Relaxed structures from a DFT study of an O vacancy near the interface of Al2O3 on As-terminated In0.5Ga0.5As(001)

They can include metastable forms and reference structures, such as a clean host or a free molecule. Learned potentials proposed many of the starting structures, and made any amorphous part.

A periodic cell (Al58As56Ga24H4In24O80), relaxed in HSE06:
246
Lattice="11.849 0 0 0 11.7451 0 -0.5169 -0.4714 31.2563" pbc="T T T"
As 0.944 0.705 0.236
As 7.965 2.023 0.164
As 4.205 4.725 0.224
As 8.118 7.771 0.23
As 10.667 4.798 0.317
As 0.669 6.478 0.325
H 5.301 5.755 0.446
As 9.628 9.689 0.626
As 3.461 9.335 0.682
In 11.811 2.752 1.54
In 5.737 2.93 1.644
In 5.787 8.72 1.585
Ga 2.656 11.462 1.641
Ga 8.539 -0.009 1.723
Ga 2.594 5.733 1.82
Ga 9.04 5.91 1.797
In 11.748 8.543 1.799
As 4.126 1.311 3.012
As 10.091 1.384 3.094
As 7.402 4.399 3.076
As 4.17 7.172 3.17
As 7.263 10.177 3.204
As 1.413 4.136 3.263
As 1.369 10.1 3.292
As 10.15 7.284 3.456
Ga 8.697 2.832 4.563
In 5.66 11.664 4.638
Ga 2.843 2.741 4.652
In 5.719 5.7 4.657
In 11.714 5.651 4.747
Ga 2.803 8.631 4.668
Ga 8.666 8.74 4.744
In 11.58 11.606 4.651
As 1.411 1.299 6.107
As 7.316 1.372 6.08
As 7.278 7.223 6.14
As 4.122 10.157 6.138
As 4.17 4.211 6.159
As 10.027 4.239 6.151
As 1.438 7.184 6.167
As 10.034 10.181 6.203
Ga 8.659 -0.079 7.602
In 5.757 2.781 7.646
In 11.673 2.783 7.584
Ga 2.789 5.708 7.601
Ga 8.666 5.759 7.594
In 5.715 8.704 7.629
In 11.661 8.663 7.615
Ga 2.754 11.601 7.616
As 4.133 1.321 9.108
As 10.053 1.353 9.071
As 1.394 4.274 9.073
As 7.313 4.307 9.105
As 4.124 7.196 9.073
As 10.031 7.217 9.089
As 1.392 10.145 9.102
As 7.307 10.196 9.092
In 11.637 -0.115 10.549
Ga 2.765 2.821 10.544
Ga 8.71 2.84 10.531
In 11.611 5.714 10.542
Ga 2.755 8.641 10.546
In 5.732 -0.116 10.616
In 5.692 5.761 10.583
Ga 8.674 8.728 10.555
As 1.35 1.404 12.009
As 7.356 1.417 12.036
As 1.333 7.194 12.009
As 7.282 7.263 12.026
As 4.149 10.081 12.019
As 10.058 4.242 12.071
As 4.111 4.272 12.069
As 10.059 10.188 12.052
Ga 2.747 -0.131 13.334
Ga 8.642 5.759 13.427
Ga 8.748 -0.007 13.509
Ga 2.65 5.71 13.486
In -0.221 8.675 13.511
In -0.197 2.812 13.621
In 5.792 2.875 13.553
In 5.738 8.69 13.615
As 4.119 1.294 14.776
As 3.976 7.178 14.938
As 9.952 7.194 14.934
As 1.354 10.265 14.866
As 7.398 10.307 14.952
As 1.343 4.303 15.14
As 7.302 4.467 15.06
As 10.091 1.378 15.195
Ga 2.837 8.922 16.299
In 5.588 -0.132 16.377
Ga 2.771 2.606 16.376
Ga 8.648 8.725 16.4
Ga 8.67 3.004 16.517
In 5.481 5.766 16.544
In 11.485 5.802 16.532
In -0.073 -0.118 16.667
As 0.758 7.96 17.587
As 6.497 7.998 17.581
H 8.345 0.407 17.702
As 2.155 0.634 17.746
As 4.555 3.594 17.708
As 7.249 1.452 17.778
As 4.646 9.67 17.873
As 10.661 9.451 18.015
As 9.969 4.583 18.319
H 1.101 7.653 19.028
Al 3.04 4.062 19.424
O 9.53 -0.044 19.599
O 1.427 4.754 19.767
O -0.002 2.063 19.914
Al -0.147 3.855 19.911
O 6.962 6.036 19.915
Al 1.599 1.192 20.009
Al 6.94 7.924 19.976
Al 8.709 5.842 20.123
Al 7.44 1.855 20.216
O 6.943 9.711 20.178
O 4.503 0.393 20.268
O 8.922 7.624 20.313
Al 10.373 1.192 20.424
Al 8.288 10.847 20.427
O 9.11 2.469 20.532
O 2.779 2.574 20.512
Al 10.266 8.834 20.537
O 3.847 5.244 20.551
Al 5.596 10.876 20.628
O 6.047 2.844 20.702
Al 4.473 1.991 20.76
Al 5.508 5.814 20.911
O 7.089 0.265 20.951
Al 2.151 5.877 21.085
O 5.456 7.586 21.142
O 1.277 0.029 21.231
O 2.628 7.56 21.389
O -0.073 9.072 21.485
O 11.166 3.935 21.631
O 9.331 9.989 21.564
O 0.401 6.429 21.66
O 8.794 5.111 21.758
O 4.714 10.078 22.003
Al 9.317 3.421 22.061
Al 4.104 8.358 22.057
O 10.546 0.753 22.162
Al 0.803 10.513 22.244
Al 1.073 7.938 22.335
O 6.227 5.093 22.353
O 4.366 2.639 22.48
Al 6.139 3.339 22.483
O 2.019 4.809 22.541
O 7.771 2.566 22.63
Al 0.216 5.033 22.717
Al 2.722 3.245 22.816
O 2.001 9.456 22.962
Al 9.829 10.842 23.035
O 1.251 2.419 23.226
Al 7.865 5.902 23.183
Al 11.454 1.832 23.255
O 10.116 2.927 23.648
Al 4.811 10.993 23.569
O 5.908 0.756 23.728
O 3.925 7.69 23.741
O -0.351 10.742 23.674
O 8.505 -0.065 23.872
Al 7.526 1.413 23.949
O 3.559 0.5 24.135
O 0.972 7.541 24.108
O 6.026 3.211 24.307
Al 9.455 7.659 24.283
O 9.222 9.392 24.255
O 6.164 9.965 24.27
O 11.417 5.155 24.389
O 6.631 6.486 24.444
Al 4.648 1.948 24.45
O 8.311 4.721 24.478
O 3.165 3.191 24.618
Al 2.479 8.648 24.555
O 3.798 9.941 24.822
Al 7.801 10.28 24.768
O 0.043 1.341 24.925
Al 9.937 4.187 24.882
Al 5.012 6.964 24.907
Al 6.433 4.771 25.098
Al 1.597 2.242 25.185
Al -0.088 -0.341 25.3
O 4.664 5.324 25.43
Al 0.388 6.481 25.465
Al 3.092 -0.349 25.683
O 7.938 1.639 25.726
O 10.386 7.206 25.719
Al 3.096 4.519 25.896
Al 5.39 9.757 25.9
O 1.387 10.687 25.87
O 2.105 5.953 25.95
O 2.503 1.192 26.339
O 4.969 1.899 26.253
O 1.244 3.543 26.289
O 5.225 8.039 26.327
O 2.164 8.426 26.311
O 10.396 0.037 26.425
O 9.923 3.383 26.446
O 7.25 10.084 26.431
Al 9.541 1.629 26.565
Al 6.585 2.365 26.654
O 6.749 4.129 26.703
O 4.51 10.998 26.851
O 0.289 6.753 27.393
O 11.214 9.334 27.367
Al 1.193 9.594 27.384
Al 3.565 1.975 27.545
O 3.503 3.78 27.51
Al 2.163 7.018 27.495
Al 10.452 7.743 27.457
Al 1.198 3.552 28.048
Al 10.753 10.94 27.989
Al 5.189 7.587 28.062
O 8.652 8.327 28.073
Al 7.858 9.925 28.077
O 9.44 1.847 28.348
O 6.971 1.988 28.317
Al 9.727 3.646 28.313
Al 6.746 4.828 28.299
O 3.821 6.494 28.251
O 6.616 6.587 28.425
O 0.597 11.186 28.359
O -0.451 4.084 28.588
Al 4.855 11.142 28.603
O 1.946 2.057 28.697
O 8.453 4.844 28.703
O 1.893 8.51 28.674
O 9.137 11.044 28.658
O 1.77 5.139 28.782
O 4.782 9.118 28.849
O 6.68 11.06 28.849
O 4.562 1.262 28.87
O 10.242 6.686 28.898
Al 3.624 4.838 28.984
Al -0.009 5.795 29.039
Al 8.024 0.724 29.114
Al 8.433 6.782 29.092
O 5.467 4.057 29.217
O 3.096 11.026 29.229
Al 1.671 0.428 29.414
Al 5.768 2.313 29.615
Al 3.149 9.282 29.644
H 9.488 9.474 30.448

A periodic cell (Al58As56Ga24H4In24O80), relaxed in HSE06:
246
Lattice="11.849 0 0 0 11.7451 0 -0.5169 -0.4714 31.2563" pbc="T T T"
As 7.95 2.084 0.146
As 0.864 0.696 0.237
As 4.156 4.741 0.239
As 8.106 7.772 0.276
As 10.653 4.865 0.43
H 5.249 5.783 0.41
As 0.667 6.522 0.527
As 9.597 9.713 0.642
As 3.394 9.32 0.678
In 11.793 2.757 1.554
In 5.739 2.936 1.633
In 5.755 8.75 1.557
Ga 2.621 11.475 1.614
Ga 8.517 0.031 1.713
Ga 2.623 5.736 1.918
Ga 8.995 5.954 1.879
In 11.689 8.632 1.894
As 4.113 1.318 2.996
As 10.071 1.401 3.108
As 7.376 4.41 3.106
As 4.185 7.208 3.202
As 7.246 10.194 3.193
As 1.408 4.118 3.294
As 1.378 10.147 3.331
As 10.135 7.307 3.523
In 5.652 -0.068 4.631
Ga 8.683 2.841 4.583
Ga 2.849 2.729 4.67
In 5.716 5.72 4.691
Ga 2.802 8.651 4.694
In 11.568 11.636 4.678
In 11.717 5.652 4.77
Ga 8.64 8.768 4.77
As 1.419 1.301 6.133
As 7.313 1.368 6.089
As 4.174 4.207 6.17
As 10.029 4.238 6.165
As 1.446 7.185 6.18
As 7.282 7.23 6.17
As 4.136 10.166 6.152
As 10.033 10.191 6.219
Ga 8.662 -0.075 7.617
In 11.682 2.788 7.601
Ga 2.798 5.703 7.612
Ga 8.679 5.758 7.61
In 11.665 8.664 7.622
Ga 2.765 11.597 7.634
In 5.766 2.78 7.658
In 5.72 8.71 7.651
As 4.154 1.31 9.119
As 10.069 1.345 9.079
As 1.414 4.266 9.087
As 7.335 4.293 9.114
As 4.14 7.182 9.081
As 10.053 7.206 9.101
As 1.411 10.129 9.11
As 7.326 10.188 9.106
In 11.66 -0.125 10.548
Ga 8.733 2.824 10.543
In 5.756 -0.125 10.629
Ga 2.789 2.807 10.553
In 5.714 5.744 10.585
In 11.635 5.704 10.555
Ga 2.774 8.622 10.555
Ga 8.696 8.712 10.563
As 1.381 1.378 12.01
As 1.37 7.167 12.022
As 7.312 7.234 12.025
As 4.18 10.056 12.019
As 10.093 10.168 12.047
As 7.389 1.395 12.051
As 4.149 4.248 12.073
As 10.094 4.216 12.076
Ga 2.781 -0.158 13.334
Ga 8.673 5.726 13.424
Ga 8.788 -0.039 13.513
Ga 2.697 5.678 13.495
In -0.185 8.659 13.506
In -0.157 2.784 13.626
In 5.825 2.852 13.566
In 5.77 8.659 13.61
As 4.163 1.249 14.778
As 4.024 7.15 14.948
As 9.987 7.172 14.909
As 1.408 10.225 14.867
As 7.445 10.255 14.943
As 1.415 4.247 15.138
As 7.354 4.427 15.066
As 10.146 1.327 15.195
Ga 2.892 8.893 16.32
In 5.643 -0.19 16.359
Ga 2.838 2.538 16.41
Ga 8.693 8.681 16.404
Ga 8.734 2.951 16.512
In 5.538 5.739 16.544
In 11.556 5.778 16.457
In 0 -0.159 16.668
As 0.803 7.921 17.564
As 6.559 7.957 17.613
As 4.638 3.559 17.701
H 8.391 0.35 17.77
As 2.238 0.539 17.778
As 7.282 1.393 17.754
As 4.711 9.64 17.9
As 10.704 9.406 17.994
As 10.07 4.525 18.212
H 1.119 7.581 19.004
Al 3.136 4.027 19.427
O 9.679 -0.188 19.72
O 0.044 2.078 19.727
O 1.541 4.768 19.722
Al -0.033 3.862 19.843
O 7.039 5.945 19.922
Al 1.6 1.179 20.006
Al 8.797 5.702 19.984
Al 7.06 7.857 20.005
Al 7.415 1.824 20.171
O 9.011 7.499 20.238
O 7.022 9.655 20.224
Al 10.415 1.241 20.314
O 9.064 2.442 20.334
O 4.544 0.357 20.386
O 2.825 2.536 20.479
Al 10.309 8.746 20.492
Al 8.366 10.796 20.521
O 3.938 5.219 20.561
Al 5.663 10.834 20.654
O 6.06 2.804 20.782
O 7.147 0.229 20.948
Al 4.477 1.958 20.869
Al 5.599 5.753 20.925
Al 2.249 5.906 21.044
O 5.573 7.521 21.161
O 1.102 0.104 21.275
O 2.75 7.591 21.396
O -0.045 9.049 21.431
O 8.933 4.833 21.545
O 11.34 3.908 21.565
O 0.493 6.468 21.554
O 9.325 9.796 21.636
Al 9.476 3.12 22.015
O 4.791 10.042 22.045
O 10.484 1.354 22.068
Al 4.257 8.313 22.07
Al 0.678 10.518 22.238
Al 1.165 7.97 22.271
O 6.33 5.071 22.416
O 2.1 4.906 22.541
O 4.379 2.682 22.56
Al 6.24 3.282 22.562
Al 0.263 5.085 22.626
O 7.858 2.448 22.664
Al 8.071 5.726 22.798
Al 2.791 3.381 22.951
O 1.922 9.53 22.981
Al -0.345 2.057 23.267
O 1.314 2.582 23.331
Al 9.615 10.208 23.295
O 11.278 10.675 23.632
Al 4.781 11.001 23.603
O 5.925 0.751 23.734
O 10.204 3.161 23.731
O 4.057 7.746 23.772
O 8.483 -0.307 23.926
Al 7.602 1.246 23.926
O 1.177 7.466 24.015
O 3.568 0.543 24.162
O -0.358 5.297 24.301
O 6.072 3.237 24.373
O 8.294 4.779 24.36
O 6.054 9.968 24.404
Al 4.674 1.969 24.48
Al 2.509 8.674 24.534
O 8.885 9.061 24.468
Al 8.576 7.284 24.614
O 3.207 3.273 24.724
O 0.055 1.316 24.829
Al 9.96 4.445 24.942
O 6.848 6.755 24.888
O 3.72 9.998 24.852
Al 5.131 7.102 25.011
Al 7.656 10.22 24.97
Al 6.606 4.862 25.092
Al -0.183 -0.327 25.225
Al 1.531 2.328 25.231
Al 0.736 6.322 25.29
O 4.86 5.404 25.368
Al 2.987 -0.301 25.683
O 7.94 1.602 25.686
O 1.285 10.699 25.828
Al 3.415 4.579 25.923
O 9.6 6.737 25.926
O 2.315 5.892 25.969
Al 5.24 9.819 26.024
O 2.434 1.246 26.34
O 4.932 1.955 26.287
O 0.949 3.54 26.305
O 2.162 8.422 26.286
O 10.336 0.066 26.375
O 9.841 3.482 26.445
Al 9.531 1.695 26.53
O 5.087 8.114 26.451
Al 6.584 2.41 26.58
O 7.079 10.104 26.6
O 6.81 4.168 26.712
O 0.224 6.791 26.922
O 4.362 11.068 26.921
O 11.061 9.243 27.186
Al 10.451 7.532 27.267
Al 1.061 9.526 27.285
O 3.41 3.804 27.54
Al 2.055 6.98 27.497
Al 3.493 1.982 27.573
Al 10.616 10.841 27.884
Al 1.068 3.583 28.025
Al 5.106 7.608 28.162
Al 7.715 9.924 28.241
O 9.367 1.896 28.308
O 6.895 1.978 28.26
Al 9.648 3.69 28.273
Al 6.708 4.865 28.318
O 3.741 6.499 28.305
O 8.503 8.37 28.28
O 0.447 11.091 28.327
O 6.526 6.6 28.497
O 1.725 8.466 28.638
O 9.041 11.075 28.621
O 1.831 2.071 28.681
O 11.304 4.034 28.724
O 1.603 5.251 28.74
Al 4.732 11.164 28.683
O 8.413 4.89 28.773
O 4.464 1.284 28.921
O 10.315 6.694 28.864
O 4.649 9.149 28.909
Al 3.545 4.862 29.025
O 6.559 11.094 28.978
Al 7.973 0.768 29.078
Al 8.43 6.806 29.132
O 5.411 4.061 29.193
O 2.945 11.034 29.24
Al 1.506 0.413 29.357
Al -0.141 5.66 29.389
Al 5.725 2.322 29.578
Al 2.972 9.28 29.622
H 9.504 9.447 30.469

A periodic cell (Al116As112Ga48H8In48O161), relaxed in HSE06:
493
Lattice="11.849 11.7451 0 -11.849 11.7451 0 -0.5169 -0.4714 31.2563" pbc="T T T"
As 4.145 4.731 0.224
As 0.945 12.447 0.213
As 7.95 13.718 0.153
As -3.903 13.829 0.248
As 4.228 16.479 0.201
As -3.706 19.522 0.227
As -3.739 7.715 0.295
As -10.914 12.455 0.261
As -1.188 16.55 0.323
As 0.687 18.222 0.322
As -1.19 4.843 0.419
H 5.243 5.768 0.406
H 5.326 17.51 0.412
As 0.667 6.509 0.508
As 3.446 9.342 0.639
As 9.656 9.695 0.628
As -8.371 9.347 0.672
As -2.258 9.675 0.655
In 5.787 8.735 1.529
In -0.036 14.493 1.525
In -0.043 2.752 1.569
In -6.055 8.7 1.592
Ga -9.182 11.463 1.648
Ga 2.666 11.476 1.618
In 5.75 14.689 1.629
Ga 8.546 11.727 1.732
In -6.118 14.687 1.67
Ga -3.321 11.745 1.755
Ga 2.616 17.472 1.813
Ga -2.806 17.657 1.811
In -0.078 20.285 1.799
Ga 2.62 5.733 1.917
Ga -2.837 5.922 1.894
In -0.155 8.612 1.894
As -7.725 13.069 3.024
As 4.141 13.068 2.996
As -4.453 4.377 3.113
As -1.753 13.141 3.099
As 10.085 13.129 3.107
As -4.46 16.165 3.094
As 4.192 7.208 3.182
As -4.596 10.174 3.221
As 7.255 10.165 3.189
As 1.429 15.869 3.246
As 4.173 18.915 3.175
As 1.419 4.115 3.301
As 1.395 10.134 3.31
As 1.383 21.841 3.296
As -1.704 7.293 3.531
As -1.686 19.037 3.455
In 11.589 11.601 4.648
In -6.19 11.67 4.647
In 5.664 11.665 4.624
Ga -3.155 14.584 4.575
Ga 8.7 14.562 4.599
In 5.724 5.724 4.678
Ga 2.805 8.642 4.691
Ga 8.668 8.741 4.741
In -0.263 11.622 4.666
Ga -8.996 14.473 4.693
Ga 2.854 14.482 4.656
In -0.123 17.388 4.728
In 5.716 17.447 4.671
Ga 2.807 20.37 4.681
In -0.126 5.643 4.778
Ga -3.199 8.755 4.789
As -7.725 10.159 6.143
As 4.135 10.168 6.142
As -10.434 13.023 6.121
As 1.425 13.044 6.115
As -4.529 13.113 6.084
As 7.319 13.093 6.089
As -1.813 15.993 6.146
As -1.818 4.233 6.172
As 4.181 4.22 6.168
As -4.574 7.212 6.163
As 1.451 7.179 6.183
As -1.808 10.197 6.219
As 10.04 10.18 6.196
As 4.173 15.954 6.164
As 1.442 18.913 6.165
As -4.554 18.972 6.15
In -0.168 2.77 7.594
Ga 2.8 5.704 7.623
Ga -3.178 5.751 7.62
In -6.137 8.702 7.637
In -0.183 8.663 7.62
In 5.727 8.707 7.629
Ga -9.09 11.588 7.639
Ga 2.764 11.599 7.633
Ga -3.186 11.673 7.624
Ga 8.672 11.65 7.615
In -0.17 14.531 7.58
In 5.763 14.518 7.644
Ga 2.789 17.447 7.612
Ga -3.169 17.505 7.606
In -0.184 20.401 7.604
In -6.083 14.526 7.651
As -4.529 4.284 9.113
As 1.404 4.258 9.08
As -1.808 7.216 9.097
As 4.145 7.195 9.075
As -10.454 10.121 9.108
As 1.405 10.133 9.107
As -4.536 10.185 9.095
As 7.327 10.178 9.096
As -7.708 13.064 9.111
As -1.785 13.107 9.074
As 4.146 13.064 9.113
As 10.065 13.082 9.078
As -4.523 16.046 9.104
As 1.399 16.01 9.075
As 4.124 18.937 9.077
As -1.805 18.964 9.092
Ga -3.129 2.815 10.543
In -0.227 5.704 10.543
In -0.204 11.625 10.543
Ga -3.129 14.586 10.541
Ga 2.77 14.558 10.55
In -0.23 17.455 10.541
In -0.2 -0.133 10.555
Ga 2.776 2.811 10.56
In 5.706 5.751 10.584
Ga 2.774 8.631 10.552
Ga -3.166 8.723 10.568
Ga 8.687 8.713 10.573
In -6.115 11.616 10.613
In 5.755 11.62 10.606
In 5.692 17.49 10.575
Ga 2.755 20.371 10.563
As 1.368 1.379 12.016
As -4.564 7.24 12.01
As 1.357 7.176 12.002
As -7.697 10.069 12.021
As 4.181 10.072 12.006
As -1.781 10.189 12.049
As 1.363 13.137 11.999
As 7.365 13.139 12.047
As -4.491 13.153 12.02
As 1.344 18.912 12.023
As -4.55 18.984 12.036
As -1.775 4.219 12.063
As 4.125 4.268 12.073
As 10.071 10.173 12.063
As -1.777 15.989 12.072
As 4.117 16.006 12.068
Ga 2.776 11.605 13.313
Ga -3.202 5.732 13.406
Ga -9.085 11.597 13.359
Ga 2.669 5.702 13.499
In -0.193 8.672 13.491
Ga -3.101 11.742 13.502
Ga 8.76 11.72 13.524
In -6.051 14.597 13.547
Ga 2.657 17.423 13.508
Ga -3.197 17.481 13.451
In -0.211 20.396 13.516
In -0.175 2.797 13.618
In -6.109 8.662 13.598
In 5.751 8.671 13.609
In -0.184 14.549 13.61
In 5.788 14.599 13.552
As 1.403 10.265 14.82
As -7.699 13.013 14.801
As 4.12 13.023 14.786
As -1.885 7.173 14.861
As 3.994 7.177 14.948
As -10.476 10.229 14.878
As -4.462 10.287 14.905
As -1.877 18.913 14.95
As 3.997 18.888 14.939
As -4.55 4.446 15.046
As 7.412 10.276 14.957
As 1.372 4.277 15.14
As -4.544 16.173 15.072
As -1.725 1.349 15.191
As -1.739 13.112 15.16
As 1.367 15.998 15.155
Ga -3.081 8.795 16.313
Ga -8.983 8.883 16.302
Ga 2.816 8.903 16.31
Ga 8.665 8.697 16.408
In -6.22 11.576 16.401
In 5.591 11.58 16.364
Ga -9.047 14.333 16.391
Ga 2.766 14.282 16.428
Ga -3.16 2.985 16.474
In 5.488 5.74 16.543
In -0.337 5.83 16.476
Ga -3.166 14.694 16.513
In -0.343 17.5 16.54
In -0.108 11.537 16.608
In 5.5 17.489 16.57
In -11.892 11.596 16.677
As -5.283 7.987 17.522
As 0.716 8.019 17.51
As 6.509 7.975 17.579
As 0.779 19.666 17.591
H 8.352 12.144 17.697
As 7.253 13.188 17.731
As -7.252 15.302 17.732
As 4.547 15.303 17.745
H -3.424 12.092 17.756
As 2.101 12.323 17.78
As -9.665 12.361 17.762
As -4.532 13.126 17.818
As -1.231 9.498 17.917
As -7.166 9.607 17.872
As 4.667 9.649 17.888
As -1.158 21.157 18.026
As -1.867 4.563 18.25
As -1.862 16.263 18.321
H 1.029 7.715 18.958
H 1.119 19.356 19.034
Al 3.061 4.015 19.431
Al 3.005 15.722 19.448
O 9.55 11.645 19.582
O 1.441 4.704 19.743
O -2.267 11.546 19.748
O -4.987 5.927 19.841
O 1.409 16.436 19.783
O 0 2.027 19.888
Al -0.147 3.821 19.854
Al -4.954 7.87 19.926
Al -0.156 15.513 19.926
O -4.863 17.737 19.907
Al -3.233 5.744 19.985
Al 6.967 7.883 19.96
Al -10.242 12.912 20.017
O -0.005 13.726 19.998
Al 1.567 12.81 20.082
Al -3.112 17.543 20.099
O -4.92 9.646 20.19
O 6.961 9.665 20.185
Al 7.42 13.57 20.151
O -7.321 12.098 20.324
O 4.485 12.121 20.294
Al -4.369 13.509 20.266
O -2.905 19.328 20.311
Al -1.473 1.152 20.397
O -3.095 7.513 20.406
Al 8.292 10.812 20.414
O -2.753 2.408 20.482
O 3.856 5.219 20.549
Al -3.521 10.692 20.525
Al -1.45 12.816 20.523
Al -1.561 20.543 20.536
Al 5.576 10.826 20.561
O -2.7 14.119 20.578
O -9.059 14.291 20.575
O 2.745 14.255 20.604
O 3.825 16.919 20.572
Al -6.206 10.85 20.678
O -5.77 14.52 20.735
O 6.057 14.585 20.707
Al -7.355 13.699 20.801
Al 4.474 13.722 20.769
Al -6.384 5.77 20.898
Al 5.529 5.776 20.898
O 7.077 11.983 20.887
Al 2.152 5.86 21.048
O -4.714 11.925 21.001
O -6.402 7.539 21.123
O 5.47 7.546 21.108
Al 2.142 17.585 21.079
O 1.122 11.628 21.273
O -10.572 11.765 21.254
O 2.616 7.548 21.381
O 2.654 19.263 21.407
O -0.051 20.79 21.5
O -0.695 3.88 21.584
O -3.116 4.983 21.609
O 0.393 6.384 21.599
O 9.351 9.966 21.554
O -0.676 15.648 21.645
Al -2.048 8.263 21.682
O -3.03 16.812 21.738
O 0.409 18.152 21.655
O -0.344 8.89 21.816
O -2.744 9.89 21.891
Al -2.53 3.347 22.003
Al 4.127 8.316 22.01
Al -7.723 8.351 22.045
O 4.701 10.039 21.962
O -7.092 10.059 22.06
Al -2.5 15.123 22.074
O -1.323 0.778 22.161
Al -11.02 10.484 22.254
O -1.328 12.427 22.28
Al 1.101 19.651 22.337
O -5.621 5.13 22.415
Al 1.057 7.873 22.355
Al 0.599 10.412 22.355
O -5.603 16.826 22.359
O 2.008 4.789 22.51
O -7.466 14.392 22.524
O 4.394 14.388 22.497
Al -5.682 15.077 22.489
Al 6.162 15.069 22.475
O 2.02 16.53 22.54
Al 0.202 4.992 22.641
O 7.784 14.283 22.627
O -4.055 14.314 22.657
Al 0.225 16.753 22.712
Al 2.715 3.231 22.8
Al 2.722 14.962 22.796
Al -3.954 5.891 22.937
O -2.643 7.191 23.004
O -9.814 9.427 22.966
O 1.895 9.417 23.005
Al 9.843 10.819 23.02
Al -3.893 17.643 23.144
Al -2.142 10.858 23.24
Al -0.43 1.861 23.255
O 1.226 2.451 23.271
Al -0.388 13.534 23.314
O 1.26 14.155 23.28
Al 4.801 10.965 23.524
O -1.755 2.99 23.641
Al -7.044 10.999 23.624
O -7.799 7.728 23.743
O 3.997 7.676 23.705
O 5.91 12.467 23.699
O -1.706 14.66 23.68
O -0.337 22.481 23.663
O -0.477 10.668 23.836
O 8.506 11.642 23.842
O -5.953 12.522 23.785
Al 7.526 13.111 23.925
O -3.382 11.794 24.049
O 1.151 7.352 24.07
O 3.562 12.232 24.101
Al -4.371 13.27 24.05
O 1.058 19.225 24.101
O 9.245 9.365 24.241
O 6.164 9.932 24.231
O -8.303 12.262 24.156
O -0.436 5.176 24.321
O -4.825 7.005 24.281
O -5.752 14.94 24.339
O 6.072 14.911 24.299
Al -2.317 19.384 24.257
O -3.567 4.838 24.378
O -5.727 10.034 24.418
Al 4.655 13.661 24.426
O -0.387 16.882 24.393
O -5.088 18.273 24.406
Al 2.522 8.592 24.54
O -2.852 9.443 24.534
Al -7.212 13.711 24.467
O -3.47 16.467 24.477
O 3.153 3.237 24.638
Al -3.114 7.726 24.647
Al -9.309 8.614 24.554
O 3.208 15.005 24.625
Al 7.806 10.236 24.732
Al -6.529 7.161 24.814
O 3.792 9.93 24.783
O -0.035 1.356 24.924
Al -1.926 4.272 24.873
Al 5.137 7 24.85
O -8.087 9.965 24.891
Al -1.848 15.912 24.919
Al -4.15 10.483 24.998
O 0.054 13.049 24.958
Al -5.253 4.655 25.08
Al -5.26 16.532 25.088
Al 1.507 2.323 25.206
Al 1.57 14.037 25.217
Al 0.701 6.198 25.317
Al -11.955 11.409 25.29
O 4.993 17.215 25.278
O 4.848 5.348 25.398
Al -0.124 11.401 25.403
Al 0.481 18.162 25.457
Al -8.817 11.447 25.698
Al 3.073 11.385 25.652
O 7.956 13.353 25.696
O -1.41 18.932 25.702
O -3.968 13.422 25.844
Al 3.409 16.378 25.801
Al 3.377 4.532 25.877
Al 5.39 9.762 25.865
O -10.488 10.713 25.898
O 1.379 10.683 25.911
O 2.244 17.658 25.928
O 2.31 5.866 25.962
O -2.334 7.007 25.982
Al -6.53 9.835 26.034
O 4.994 13.622 26.224
O 0.989 3.577 26.277
O 5.258 8.043 26.297
O -6.542 8.074 26.339
O 2.211 8.397 26.304
O -9.411 13.009 26.325
O 2.522 12.954 26.291
O -6.94 13.752 26.295
O 1.041 15.244 26.317
O 2.158 20.159 26.294
O -1.984 3.418 26.412
O 7.254 10.078 26.396
O 10.385 11.75 26.419
Al -2.278 1.625 26.518
O -1.506 11.807 26.5
O -1.956 15.146 26.497
O -4.744 10.233 26.632
Al -2.351 13.398 26.657
Al 6.609 14.038 26.655
Al -5.313 14.167 26.739
O 6.827 15.81 26.702
O -5.069 15.92 26.732
O 4.51 10.996 26.806
O 0.212 6.753 26.924
O -7.436 11.101 26.919
Al -1.344 7.58 27.288
O -0.73 9.264 27.28
Al 1.129 9.528 27.335
O 3.588 15.549 27.393
O 0.358 18.449 27.362
Al -1.368 19.469 27.425
O -0.616 21.059 27.372
Al 1.198 21.332 27.381
O 3.382 3.824 27.532
Al 2.079 6.953 27.488
Al 3.571 13.726 27.501
Al 2.216 18.76 27.471
Al -8.373 13.76 27.573
Al 1.13 3.626 28.007
Al 5.156 7.598 28.032
Al 7.857 9.902 28.042
Al -1.209 10.842 28.007
Al 10.751 10.92 27.985
Al 1.134 15.273 28.034
O -3.175 20.061 28.038
Al -6.612 7.575 28.068
O 3.796 6.504 28.248
O 3.853 18.222 28.213
O -2.411 1.834 28.298
Al -2.146 3.63 28.265
Al -5.072 4.774 28.313
Al -4.15 10.003 28.29
O 6.966 13.677 28.317
Al -5.124 16.634 28.321
O -5.242 6.514 28.432
O 6.598 6.641 28.43
O -3.454 8.436 28.407
O 0.49 11.108 28.365
O -11.262 11.182 28.379
O -2.475 13.661 28.429
O -4.949 13.812 28.407
Al -2.146 15.44 28.368
Al 4.815 11.097 28.566
O 1.952 13.793 28.65
O -0.47 15.84 28.647
O 1.871 2.108 28.69
O -0.502 4.054 28.685
O -3.374 4.825 28.745
O 1.628 5.31 28.718
O 1.763 8.429 28.654
O 9.132 11.017 28.65
O -2.796 11.11 28.724
Al -7.054 11.269 28.669
O -3.419 16.647 28.742
O 1.927 20.254 28.657
O -7.057 9.119 28.817
O 4.702 9.117 28.807
O 6.659 11.01 28.82
O 4.539 12.97 28.837
O 1.799 16.821 28.771
O -1.551 6.728 28.86
O -7.372 13.108 28.919
Al 3.635 16.552 28.931
O -1.566 18.435 28.873
Al 3.586 4.892 29.008
O -5.276 11.197 29.027
Al 0.031 17.537 29.037
Al -3.431 6.813 29.118
O 3.016 10.989 29.131
Al 8.02 12.426 29.101
Al -3.39 18.551 29.089
Al -3.865 12.564 29.198
O 5.469 15.737 29.183
O -6.447 15.881 29.202
O -8.773 11.058 29.286
Al 1.612 12.145 29.339
Al -0.137 5.69 29.358
Al -10.222 12.206 29.43
Al 3.052 9.25 29.579
Al -8.676 9.292 29.635
Al 5.748 13.997 29.605
Al -6.161 14.145 29.685
H 9.505 9.49 30.448
H -2.365 9.409 30.48
